Relaxed structures from a DFT study of EtCOOH adsorbed on diamond(100)-(2×1), with one H on each dimer atom

They can include metastable forms and reference structures, such as a clean host or a free molecule. Learned potentials proposed many of the starting structures, and made any amorphous part.

A slab (C131H38O2), relaxed in r2SCAN+rVV10 with the first 64 atoms held:
171
Lattice="10.0616 0 0 0 10.0616 0 0 0 29" pbc="T T F"
H 0 0.053 5.001
H 2.515 0.054 5
H 5.031 0.055 5
H 7.546 0.054 5
H 0 2.539 5.028
H 2.516 2.54 5.028
H 5.031 2.541 5.029
H 7.546 2.54 5.028
H 0 5.085 5
H 2.516 5.085 5
H 5.031 5.085 5.001
H 7.546 5.085 5
H 0 7.57 5.028
H 2.517 7.57 5.029
H 5.031 7.57 5.028
H 7.545 7.57 5.029
C 0 0.473 6.012
C 2.515 0.473 6.011
C 5.031 0.474 6.012
C 7.546 0.473 6.011
C 0 2.096 6.029
C 2.515 2.097 6.029
C 5.031 2.097 6.03
C 7.546 2.097 6.029
C 0 5.504 6.012
C 2.515 5.504 6.012
C 5.031 5.504 6.012
C 7.546 5.504 6.012
C 0 7.127 6.03
C 2.516 7.127 6.03
C 5.031 7.127 6.029
C 7.546 7.127 6.03
C 1.258 0.11 6.818
C 3.773 0.11 6.818
C 6.288 0.11 6.818
C 8.804 0.11 6.818
C 1.258 2.446 6.843
C 3.773 2.446 6.844
C 6.289 2.446 6.844
C 8.804 2.446 6.843
C 1.258 5.141 6.818
C 3.773 5.141 6.819
C 6.288 5.141 6.819
C 8.804 5.141 6.818
C 1.258 7.477 6.843
C 3.774 7.477 6.843
C 6.288 7.477 6.843
C 8.804 7.477 6.843
C 1.258 3.808 7.638
C 3.773 3.808 7.638
C 6.289 3.808 7.638
C 8.804 3.808 7.638
C 1.258 8.839 7.638
C 3.773 8.839 7.638
C 6.288 8.839 7.638
C 8.804 8.839 7.638
C 1.258 1.258 7.823
C 3.773 1.258 7.823
C 6.288 1.258 7.823
C 8.804 1.258 7.823
C 1.258 6.289 7.823
C 3.773 6.289 7.824
C 6.288 6.289 7.824
C 8.804 6.289 7.823
C 0 3.808 8.563
C 2.515 3.808 8.563
C 5.031 3.808 8.563
C 7.546 3.808 8.563
C 0 8.84 8.563
C 2.515 8.839 8.563
C 5.03 8.84 8.563
C 7.546 8.84 8.563
C 0 1.261 8.675
C 2.515 1.261 8.675
C 5.031 1.261 8.675
C 7.546 1.261 8.675
C 0 6.292 8.674
C 2.515 6.292 8.675
C 5.03 6.292 8.675
C 7.546 6.292 8.675
C 0 2.556 9.457
C 2.515 2.556 9.457
C 5.031 2.556 9.457
C 7.546 2.556 9.457
C 0 7.587 9.456
C 2.515 7.587 9.457
C 5.031 7.587 9.457
C 7.546 7.587 9.456
C 0 0.009 9.569
C 2.515 0.009 9.569
C 5.031 0.008 9.569
C 7.546 0.008 9.569
C 0 5.039 9.568
C 2.515 5.039 9.569
C 5.031 5.039 9.569
C 7.546 5.039 9.568
C 1.258 2.558 10.309
C 3.773 2.558 10.308
C 6.289 2.558 10.309
C 8.804 2.558 10.308
C 1.258 7.589 10.308
C 3.773 7.589 10.308
C 6.288 7.589 10.307
C 8.804 7.589 10.307
C 1.258 0.009 10.494
C 3.773 0.009 10.494
C 6.289 0.009 10.495
C 8.804 0.009 10.495
C 1.258 5.039 10.494
C 3.773 5.039 10.494
C 6.288 5.039 10.493
C 8.804 5.039 10.493
C 1.257 1.372 11.29
C 3.773 1.371 11.29
C 6.289 1.371 11.29
C 8.804 1.372 11.29
C 1.257 3.707 11.314
C 3.773 3.707 11.313
C 6.289 3.707 11.314
C 8.804 3.707 11.313
C 1.257 6.401 11.288
C 3.773 6.401 11.289
C 6.288 6.401 11.286
C 8.804 6.401 11.286
C 1.258 8.738 11.312
C 3.773 8.738 11.313
C 6.289 8.738 11.313
C 8.804 8.737 11.312
C 0 1.723 12.104
C 2.515 1.722 12.103
C 5.031 1.722 12.103
C 7.546 1.722 12.104
C -0.001 3.346 12.122
C 2.515 3.345 12.12
C 5.03 3.344 12.119
C 7.547 3.345 12.121
C 7.546 6.75 12.098
C 0 6.75 12.102
C 2.515 6.751 12.102
C 5.031 6.751 12.101
C 0 8.374 12.119
C 2.515 8.375 12.119
C 5.031 8.374 12.119
C 7.547 8.373 12.12
H 2.515 1.282 13.106
H 5.031 1.282 13.106
H 7.547 1.282 13.106
H 10.06 1.282 13.106
H 2.514 3.763 13.131
H 5.027 3.762 13.131
H 7.555 3.764 13.133
H 10.056 3.766 13.133
H 2.515 6.307 13.104
H 5.029 6.307 13.102
H 7.548 6.29 13.089
H 10.058 6.295 13.097
H 2.515 8.797 13.13
H 5.03 8.797 13.13
H 7.552 8.794 13.131
H 10.058 8.803 13.127
H 6.179 4.934 14.848
H 6.508 7.45 14.976
O 8.85 5.461 15.334
H 9.931 7.465 15.269
C 8.322 6.532 15.506
O 9.013 7.695 15.476
C 6.057 5.482 15.783
C 6.86 6.768 15.758
H 4.996 5.694 15.921
H 6.389 4.828 16.589
H 6.771 7.329 16.694

A slab (C131H38O2), relaxed in r2SCAN+rVV10 with the first 64 atoms held:
171
Lattice="10.0616 0 0 0 10.0616 0 0 0 29" pbc="T T F"
H 0 0.053 5.001
H 2.515 0.054 5
H 5.031 0.055 5
H 7.546 0.054 5
H 0 2.539 5.028
H 2.516 2.54 5.028
H 5.031 2.541 5.029
H 7.546 2.54 5.028
H 0 5.085 5
H 2.516 5.085 5
H 5.031 5.085 5.001
H 7.546 5.085 5
H 0 7.57 5.028
H 2.517 7.57 5.029
H 5.031 7.57 5.028
H 7.545 7.57 5.029
C 0 0.473 6.012
C 2.515 0.473 6.011
C 5.031 0.474 6.012
C 7.546 0.473 6.011
C 0 2.096 6.029
C 2.515 2.097 6.029
C 5.031 2.097 6.03
C 7.546 2.097 6.029
C 0 5.504 6.012
C 2.515 5.504 6.012
C 5.031 5.504 6.012
C 7.546 5.504 6.012
C 0 7.127 6.03
C 2.516 7.127 6.03
C 5.031 7.127 6.029
C 7.546 7.127 6.03
C 1.258 0.11 6.818
C 3.773 0.11 6.818
C 6.288 0.11 6.818
C 8.804 0.11 6.818
C 1.258 2.446 6.843
C 3.773 2.446 6.844
C 6.289 2.446 6.844
C 8.804 2.446 6.843
C 1.258 5.141 6.818
C 3.773 5.141 6.819
C 6.288 5.141 6.819
C 8.804 5.141 6.818
C 1.258 7.477 6.843
C 3.774 7.477 6.843
C 6.288 7.477 6.843
C 8.804 7.477 6.843
C 1.258 3.808 7.638
C 3.773 3.808 7.638
C 6.289 3.808 7.638
C 8.804 3.808 7.638
C 1.258 8.839 7.638
C 3.773 8.839 7.638
C 6.288 8.839 7.638
C 8.804 8.839 7.638
C 1.258 1.258 7.823
C 3.773 1.258 7.823
C 6.288 1.258 7.823
C 8.804 1.258 7.823
C 1.258 6.289 7.823
C 3.773 6.289 7.824
C 6.288 6.289 7.824
C 8.804 6.289 7.823
C 0 3.809 8.563
C 2.516 3.809 8.563
C 5.031 3.808 8.563
C 7.546 3.809 8.563
C 0 8.839 8.563
C 2.515 8.839 8.563
C 5.031 8.839 8.563
C 7.546 8.839 8.563
C 0 1.261 8.674
C 2.515 1.261 8.675
C 5.031 1.261 8.675
C 7.546 1.261 8.674
C 0 6.292 8.675
C 2.515 6.292 8.675
C 5.031 6.292 8.675
C 7.546 6.292 8.675
C 0 2.556 9.456
C 2.516 2.556 9.456
C 5.031 2.555 9.457
C 7.546 2.556 9.456
C 0 7.587 9.457
C 2.515 7.587 9.457
C 5.031 7.587 9.457
C 7.546 7.587 9.457
C 0 0.008 9.568
C 2.516 0.008 9.568
C 5.031 0.008 9.569
C 7.546 0.008 9.568
C 0 5.039 9.569
C 2.515 5.039 9.569
C 5.031 5.039 9.569
C 7.546 5.039 9.569
C 1.258 2.558 10.307
C 3.773 2.558 10.308
C 6.288 2.558 10.308
C 8.803 2.558 10.307
C 1.258 7.589 10.308
C 3.773 7.589 10.308
C 6.289 7.589 10.309
C 8.804 7.589 10.308
C 1.258 0.009 10.493
C 3.773 0.009 10.494
C 6.289 0.009 10.494
C 8.804 0.009 10.493
C 1.258 5.04 10.494
C 3.773 5.04 10.495
C 6.289 5.04 10.495
C 8.804 5.04 10.494
C 1.258 1.371 11.287
C 3.773 1.371 11.289
C 6.289 1.371 11.289
C 8.803 1.371 11.286
C 1.258 3.706 11.312
C 3.773 3.706 11.313
C 6.288 3.706 11.313
C 8.803 3.707 11.312
C 1.258 6.402 11.289
C 3.773 6.402 11.29
C 6.289 6.402 11.29
C 8.803 6.402 11.289
C 1.257 8.738 11.313
C 3.774 8.738 11.312
C 6.289 8.738 11.314
C 8.803 8.738 11.312
C -0.001 1.72 12.098
C 2.515 1.719 12.103
C 5.031 1.72 12.103
C 7.547 1.72 12.103
C 0 3.343 12.118
C 2.515 3.343 12.119
C 5.031 3.343 12.12
C 7.546 3.344 12.119
C 0 6.753 12.102
C 2.515 6.753 12.102
C 5.031 6.753 12.103
C 7.546 6.753 12.103
C -0.001 8.377 12.119
C 2.516 8.376 12.118
C 5.031 8.376 12.12
C 7.547 8.377 12.122
H 2.517 1.272 13.103
H 5.031 1.279 13.105
H 7.55 1.274 13.103
H 10.051 1.269 13.093
H 0 3.766 13.128
H 2.516 3.766 13.13
H 5.032 3.763 13.131
H 7.544 3.768 13.129
H 2.516 6.31 13.105
H 5.032 6.312 13.105
H 7.547 6.313 13.106
H 10.059 6.311 13.105
H 2.522 8.804 13.126
H 5.031 8.796 13.131
H 7.553 8.796 13.132
H 10.047 8.799 13.128
H 1.177 2.297 14.944
H 8.717 2.576 14.883
H 1.27 8.93 15.252
O 1.49 9.857 15.431
O 9.31 9.972 15.37
C 0.313 0.463 15.501
C 0.525 1.93 15.744
C 9.284 2.705 15.805
H 9.478 3.768 15.945
H 8.659 2.354 16.626
H 1.108 2.03 16.664

A slab (C131H38O2), relaxed in r2SCAN+rVV10 with the first 64 atoms held:
171
Lattice="10.0616 0 0 0 10.0616 0 0 0 29" pbc="T T F"
H 0 0.053 5.001
H 2.515 0.054 5
H 5.031 0.055 5
H 7.546 0.054 5
H 0 2.539 5.028
H 2.516 2.54 5.028
H 5.031 2.541 5.029
H 7.546 2.54 5.028
H 0 5.085 5
H 2.516 5.085 5
H 5.031 5.085 5.001
H 7.546 5.085 5
H 0 7.57 5.028
H 2.517 7.57 5.029
H 5.031 7.57 5.028
H 7.545 7.57 5.029
C 0 0.473 6.012
C 2.515 0.473 6.011
C 5.031 0.474 6.012
C 7.546 0.473 6.011
C 0 2.096 6.029
C 2.515 2.097 6.029
C 5.031 2.097 6.03
C 7.546 2.097 6.029
C 0 5.504 6.012
C 2.515 5.504 6.012
C 5.031 5.504 6.012
C 7.546 5.504 6.012
C 0 7.127 6.03
C 2.516 7.127 6.03
C 5.031 7.127 6.029
C 7.546 7.127 6.03
C 1.258 0.11 6.818
C 3.773 0.11 6.818
C 6.288 0.11 6.818
C 8.804 0.11 6.818
C 1.258 2.446 6.843
C 3.773 2.446 6.844
C 6.289 2.446 6.844
C 8.804 2.446 6.843
C 1.258 5.141 6.818
C 3.773 5.141 6.819
C 6.288 5.141 6.819
C 8.804 5.141 6.818
C 1.258 7.477 6.843
C 3.774 7.477 6.843
C 6.288 7.477 6.843
C 8.804 7.477 6.843
C 1.258 3.808 7.638
C 3.773 3.808 7.638
C 6.289 3.808 7.638
C 8.804 3.808 7.638
C 1.258 8.839 7.638
C 3.773 8.839 7.638
C 6.288 8.839 7.638
C 8.804 8.839 7.638
C 1.258 1.258 7.823
C 3.773 1.258 7.823
C 6.288 1.258 7.823
C 8.804 1.258 7.823
C 1.258 6.289 7.823
C 3.773 6.289 7.824
C 6.288 6.289 7.824
C 8.804 6.289 7.823
C 0 3.809 8.563
C 2.515 3.809 8.563
C 5.031 3.809 8.563
C 7.546 3.809 8.563
C 0 8.839 8.563
C 2.515 8.839 8.563
C 5.031 8.839 8.563
C 7.546 8.839 8.563
C 0 1.261 8.674
C 2.515 1.261 8.675
C 5.031 1.261 8.675
C 7.546 1.261 8.675
C 0 6.292 8.675
C 2.515 6.292 8.675
C 5.031 6.292 8.676
C 7.546 6.292 8.675
C 0 2.556 9.456
C 2.515 2.556 9.456
C 5.031 2.556 9.456
C 7.546 2.556 9.456
C 0 7.587 9.457
C 2.515 7.587 9.457
C 5.031 7.587 9.457
C 7.546 7.587 9.457
C 0 0.008 9.568
C 2.515 0.008 9.568
C 5.031 0.008 9.568
C 7.546 0.008 9.568
C 0 5.039 9.569
C 2.515 5.039 9.569
C 5.031 5.039 9.569
C 7.546 5.039 9.569
C 1.257 2.558 10.307
C 3.773 2.558 10.307
C 6.289 2.558 10.308
C 8.804 2.558 10.308
C 1.258 7.589 10.309
C 3.773 7.589 10.309
C 6.289 7.589 10.308
C 8.804 7.589 10.309
C 1.258 0.008 10.493
C 3.773 0.008 10.493
C 6.289 0.008 10.494
C 8.804 0.008 10.494
C 1.258 5.04 10.495
C 3.773 5.04 10.495
C 6.289 5.04 10.494
C 8.804 5.04 10.494
C 1.257 1.371 11.286
C 3.773 1.371 11.286
C 6.289 1.37 11.289
C 8.804 1.371 11.288
C 1.258 3.706 11.313
C 3.773 3.706 11.313
C 6.289 3.707 11.313
C 8.804 3.707 11.312
C 1.258 6.402 11.29
C 3.773 6.402 11.29
C 6.289 6.402 11.29
C 8.805 6.402 11.29
C 1.257 8.738 11.313
C 3.772 8.738 11.314
C 6.289 8.738 11.313
C 8.805 8.738 11.314
C 0 1.719 12.102
C 2.515 1.719 12.098
C 5.03 1.72 12.101
C 7.547 1.72 12.102
C 0 3.343 12.119
C 2.515 3.342 12.12
C 5.031 3.344 12.119
C 7.547 3.344 12.119
C 0 6.754 12.104
C 2.515 6.753 12.104
C 5.031 6.753 12.103
C 7.546 6.753 12.103
C 0.001 8.377 12.122
C 2.514 8.376 12.121
C 5.031 8.375 12.119
C 7.546 8.376 12.12
H 0.003 1.264 13.097
H 2.514 1.26 13.09
H 5.032 1.276 13.102
H 7.547 1.276 13.104
H 0.004 3.772 13.127
H 2.51 3.762 13.131
H 5.031 3.766 13.13
H 7.546 3.766 13.13
H 0.001 6.313 13.106
H 2.514 6.313 13.106
H 5.031 6.313 13.106
H 7.547 6.313 13.106
H 0.005 8.797 13.133
H 2.506 8.795 13.133
H 5.035 8.793 13.131
H 7.547 8.794 13.131
H 3.866 9.924 14.856
H 3.567 2.38 15.008
O 1.194 0.419 15.329
H 0.143 2.439 15.264
C 1.735 1.482 15.512
O 1.062 2.655 15.483
C 3.983 0.397 15.799
C 3.198 1.695 15.779
H 5.044 0.593 15.955
H 3.63 9.799 16.592
H 3.286 2.244 16.721

A slab (C131H38O2), relaxed in r2SCAN+rVV10 with the first 64 atoms held:
171
Lattice="10.0616 0 0 0 10.0616 0 0 0 29" pbc="T T F"
H 0 0.053 5.001
H 2.515 0.054 5
H 5.031 0.055 5
H 7.546 0.054 5
H 0 2.539 5.028
H 2.516 2.54 5.028
H 5.031 2.541 5.029
H 7.546 2.54 5.028
H 0 5.085 5
H 2.516 5.085 5
H 5.031 5.085 5.001
H 7.546 5.085 5
H 0 7.57 5.028
H 2.517 7.57 5.029
H 5.031 7.57 5.028
H 7.545 7.57 5.029
C 0 0.473 6.012
C 2.515 0.473 6.011
C 5.031 0.474 6.012
C 7.546 0.473 6.011
C 0 2.096 6.029
C 2.515 2.097 6.029
C 5.031 2.097 6.03
C 7.546 2.097 6.029
C 0 5.504 6.012
C 2.515 5.504 6.012
C 5.031 5.504 6.012
C 7.546 5.504 6.012
C 0 7.127 6.03
C 2.516 7.127 6.03
C 5.031 7.127 6.029
C 7.546 7.127 6.03
C 1.258 0.11 6.818
C 3.773 0.11 6.818
C 6.288 0.11 6.818
C 8.804 0.11 6.818
C 1.258 2.446 6.843
C 3.773 2.446 6.844
C 6.289 2.446 6.844
C 8.804 2.446 6.843
C 1.258 5.141 6.818
C 3.773 5.141 6.819
C 6.288 5.141 6.819
C 8.804 5.141 6.818
C 1.258 7.477 6.843
C 3.774 7.477 6.843
C 6.288 7.477 6.843
C 8.804 7.477 6.843
C 1.258 3.808 7.638
C 3.773 3.808 7.638
C 6.289 3.808 7.638
C 8.804 3.808 7.638
C 1.258 8.839 7.638
C 3.773 8.839 7.638
C 6.288 8.839 7.638
C 8.804 8.839 7.638
C 1.258 1.258 7.823
C 3.773 1.258 7.823
C 6.288 1.258 7.823
C 8.804 1.258 7.823
C 1.258 6.289 7.823
C 3.773 6.289 7.824
C 6.288 6.289 7.824
C 8.804 6.289 7.823
C 0 3.809 8.563
C 2.515 3.809 8.563
C 5.031 3.809 8.563
C 7.546 3.809 8.563
C 0 8.839 8.563
C 2.515 8.839 8.563
C 5.031 8.839 8.563
C 7.546 8.839 8.563
C 0 1.261 8.674
C 2.515 1.261 8.675
C 5.03 1.261 8.675
C 7.546 1.261 8.675
C 0 6.292 8.675
C 2.515 6.292 8.675
C 5.031 6.292 8.676
C 7.546 6.292 8.675
C 0 2.556 9.456
C 2.515 2.556 9.457
C 5.031 2.556 9.456
C 7.546 2.556 9.456
C 0 7.587 9.457
C 2.515 7.587 9.457
C 5.031 7.587 9.457
C 7.546 7.587 9.457
C 0 0.008 9.568
C 2.515 0.008 9.569
C 5.031 0.008 9.568
C 7.546 0.008 9.568
C 0 5.039 9.569
C 2.515 5.039 9.569
C 5.031 5.039 9.569
C 7.546 5.039 9.569
C 1.258 2.558 10.308
C 3.773 2.558 10.308
C 6.288 2.558 10.307
C 8.804 2.558 10.307
C 1.257 7.589 10.309
C 3.773 7.589 10.308
C 6.289 7.589 10.309
C 8.804 7.589 10.309
C 1.258 0.008 10.494
C 3.773 0.008 10.494
C 6.288 0.008 10.493
C 8.804 0.008 10.493
C 1.258 5.04 10.495
C 3.773 5.04 10.495
C 6.289 5.04 10.495
C 8.804 5.04 10.495
C 1.258 1.371 11.288
C 3.773 1.37 11.289
C 6.288 1.371 11.286
C 8.804 1.371 11.286
C 1.258 3.707 11.313
C 3.773 3.707 11.313
C 6.289 3.706 11.313
C 8.804 3.706 11.313
C 1.257 6.402 11.29
C 3.773 6.402 11.29
C 6.289 6.402 11.29
C 8.804 6.402 11.29
C 1.257 8.738 11.314
C 3.773 8.738 11.313
C 6.289 8.738 11.314
C 8.804 8.738 11.313
C 0 1.719 12.102
C 2.515 1.72 12.102
C 5.031 1.72 12.101
C 7.546 1.719 12.098
C 0 3.343 12.119
C 2.515 3.344 12.119
C 5.031 3.343 12.119
C 7.546 3.342 12.12
C 0 6.754 12.104
C 2.515 6.753 12.103
C 5.031 6.753 12.103
C 7.546 6.753 12.104
C -0.001 8.377 12.122
C 2.515 8.376 12.12
C 5.03 8.375 12.119
C 7.547 8.376 12.121
H 2.515 1.276 13.104
H 5.03 1.276 13.102
H 7.547 1.26 13.09
H 10.059 1.264 13.098
H 2.516 3.766 13.13
H 5.03 3.765 13.13
H 7.551 3.762 13.131
H 10.058 3.772 13.127
H 2.515 6.313 13.106
H 5.031 6.313 13.106
H 7.547 6.313 13.106
H 10.06 6.314 13.107
H 2.514 8.794 13.131
H 5.027 8.793 13.131
H 7.556 8.795 13.133
H 10.056 8.797 13.133
H 6.191 9.927 14.84
H 6.489 2.382 14.998
O 8.862 0.421 15.329
H 9.912 2.441 15.27
C 8.319 1.484 15.51
O 8.992 2.657 15.484
C 6.07 0.398 15.784
C 6.855 1.696 15.77
H 5.008 0.593 15.935
H 6.419 9.798 16.577
H 6.762 2.243 16.713
